Relaxed point defects in CuLaO2 (R-3m)

Each is one defect in a periodic cell, named by the atoms that it adds and removes. Nearby atoms may have rearranged, and its site needn't be the most stable one. Unless it was free, the lattice is the bulk crystal's, which may come from another functional.

One Cu vacancy (Cu15La16O32, net moment 0.9 μB), relaxed in r2SCAN:
63
Lattice="7.7049 -4.4484 -5.6299 0 8.8969 -5.6299 7.7049 4.4484 5.6299" pbc="T T T"
O 7.705 4.448 -9.282
La 5.828 3.365 -8.477
La 9.582 3.365 -8.477
La 7.705 6.616 -8.477
O 7.705 2.185 -7.404
O 5.744 5.58 -7.404
O 9.666 5.58 -7.404
Cu 5.759 -1.078 -5.63
Cu 3.852 2.224 -5.63
Cu 7.705 2.205 -5.619
Cu 1.946 5.527 -5.63
Cu 5.762 5.57 -5.619
Cu 9.647 5.57 -5.619
O 5.772 -1.108 -3.843
O 9.638 -1.108 -3.843
O 3.86 2.229 -3.841
O 7.705 2.226 -3.831
O 11.55 2.229 -3.841
O 1.926 5.552 -3.843
O 5.78 5.56 -3.831
O 9.629 5.56 -3.831
O 13.484 5.552 -3.843
O 3.859 8.901 -3.843
O 7.705 8.888 -3.841
O 11.55 8.901 -3.843
La 3.852 -2.224 -2.815
La 5.775 1.105 -2.815
La 9.635 1.105 -2.815
La 0 4.448 -2.815
La 3.844 4.448 -2.815
La 7.705 4.448 -2.815
La 11.566 4.448 -2.815
La 5.775 7.792 -2.815
La 9.635 7.792 -2.815
O 3.859 -0.004 -1.787
O 7.705 0.009 -1.789
O 11.55 -0.004 -1.787
O 1.926 3.344 -1.787
O 5.78 3.337 -1.799
O 9.629 3.337 -1.799
O 13.484 3.344 -1.787
O 3.86 6.668 -1.789
O 7.705 6.671 -1.799
O 11.55 6.668 -1.789
O 5.772 10.005 -1.787
O 9.638 10.005 -1.787
Cu 3.891 0 0
Cu 7.705 0 0
Cu 11.518 0 0
Cu 5.762 3.327 -0.011
Cu 9.647 3.327 -0.011
Cu 1.946 3.37 0
Cu 3.852 6.673 0
Cu 7.705 6.691 -0.011
Cu 5.759 9.975 0
O 5.744 3.316 1.774
O 9.666 3.316 1.774
O 7.705 6.712 1.774
La 3.852 2.224 2.815
La 7.705 2.281 2.847
La 5.828 5.532 2.847
La 9.582 5.532 2.847
O 7.705 4.448 3.652
